Relaxed surfaces of Ag (P-3m1)

Miller indices refer to the conventional cell with roughly a = 5.7 Å, c = 27.6 Å. A slab's termination, or an adsorbate's site, needn't be the most stable one. Unless it was free, the lattice is the bulk crystal's, which may come from another functional.

A (10-10) slab (Ag129), relaxed in r2SCAN+rVV10 with the first 71 atoms held:
129
Lattice="5.7347 0 0 0 27.7309 0 0 0 31.784" pbc="T T F"
Ag 0 4.427 12.168
Ag 2.867 4.407 12.185
Ag 0 11.498 12.168
Ag 2.867 11.502 12.168
Ag 0 18.596 12.168
Ag 2.867 18.596 12.166
Ag 2.867 25.617 12.196
Ag 1.434 6.775 12.996
Ag 4.301 6.775 12.996
Ag 1.434 13.865 12.996
Ag 4.301 13.865 12.996
Ag 1.433 20.956 12.996
Ag 4.301 20.956 12.996
Ag 0 2.114 13.796
Ag 0 9.135 13.825
Ag 2.867 9.134 13.824
Ag 0 16.229 13.824
Ag 2.867 16.233 13.824
Ag 0 23.324 13.806
Ag 2.867 23.304 13.824
Ag 1.448 4.407 14.643
Ag 4.286 4.407 14.643
Ag 1.458 25.617 14.637
Ag 4.277 25.617 14.637
Ag 1.434 11.502 14.651
Ag 4.301 11.502 14.651
Ag 1.432 18.596 14.652
Ag 4.303 18.596 14.652
Ag 0 0 15.479
Ag 0 6.769 15.479
Ag 2.867 6.775 15.479
Ag 0 13.865 15.479
Ag 2.867 13.865 15.479
Ag 0 20.961 15.479
Ag 2.867 20.956 15.479
Ag 1.458 2.114 16.321
Ag 4.277 2.114 16.321
Ag 1.432 9.135 16.306
Ag 4.303 9.135 16.306
Ag 1.434 16.229 16.307
Ag 4.301 16.229 16.307
Ag 1.448 23.324 16.315
Ag 4.286 23.324 16.315
Ag 2.867 4.427 17.134
Ag 0 11.502 17.134
Ag 2.867 11.498 17.134
Ag 0 18.596 17.133
Ag 2.867 18.596 17.134
Ag 0 4.407 17.152
Ag 0 25.617 17.163
Ag 1.433 6.775 17.962
Ag 4.301 6.775 17.962
Ag 1.434 13.865 17.962
Ag 4.301 13.865 17.962
Ag 1.434 20.956 17.962
Ag 4.301 20.956 17.962
Ag 2.867 2.114 18.762
Ag 0 9.134 18.79
Ag 2.867 9.135 18.792
Ag 0 16.233 18.79
Ag 2.867 16.229 18.79
Ag 0 23.304 18.79
Ag 2.867 23.324 18.773
Ag 1.419 4.407 19.609
Ag 4.316 4.407 19.609
Ag 1.434 11.502 19.618
Ag 4.301 11.502 19.618
Ag 1.435 18.596 19.619
Ag 4.299 18.596 19.619
Ag 1.409 25.617 19.604
Ag 4.325 25.617 19.604
Ag 0 18.557 7.308
Ag 2.867 18.552 7.299
Ag 1.434 20.913 8.019
Ag 4.301 20.913 8.019
Ag 0 16.167 8.879
Ag 2.867 16.168 8.875
Ag 0 23.238 8.851
Ag 2.867 23.224 8.858
Ag 2.867 2.339 9.084
Ag 1.42 4.578 9.731
Ag 4.315 4.578 9.731
Ag 1.439 18.533 9.704
Ag 4.296 18.533 9.704
Ag 1.4 25.518 9.75
Ag 4.334 25.518 9.75
Ag 0 6.873 10.517
Ag 2.867 6.881 10.517
Ag 0 13.839 10.52
Ag 2.867 13.839 10.52
Ag 0 20.902 10.509
Ag 2.867 20.917 10.519
Ag 2.867 27.713 10.469
Ag 1.432 9.181 11.339
Ag 4.302 9.181 11.339
Ag 1.433 16.196 11.34
Ag 4.302 16.196 11.34
Ag 1.402 2.09 11.417
Ag 4.333 2.09 11.417
Ag 1.416 23.28 11.363
Ag 4.319 23.28 11.363
Ag 0 6.802 20.449
Ag 2.867 6.79 20.441
Ag 0 13.897 20.448
Ag 0 20.89 20.447
Ag 2.867 0.015 20.497
Ag 2.867 13.892 20.451
Ag 2.867 20.882 20.456
Ag 1.402 2.196 21.242
Ag 4.333 2.196 21.242
Ag 1.422 23.173 21.247
Ag 4.313 23.173 21.247
Ag 1.437 9.168 21.269
Ag 4.298 9.168 21.269
Ag 1.434 16.248 21.27
Ag 4.301 16.248 21.27
Ag 2.867 25.408 21.941
Ag 0 4.487 22.118
Ag 2.867 4.504 22.115
Ag 0 11.549 22.076
Ag 2.867 11.551 22.08
Ag 1.433 6.826 22.946
Ag 4.301 6.826 22.946
Ag 1.434 13.914 22.912
Ag 4.3 13.914 22.912
Ag 0 9.16 23.757
Ag 2.867 9.163 23.762
Ag 1.431 11.521 24.479
Ag 4.303 11.521 24.479
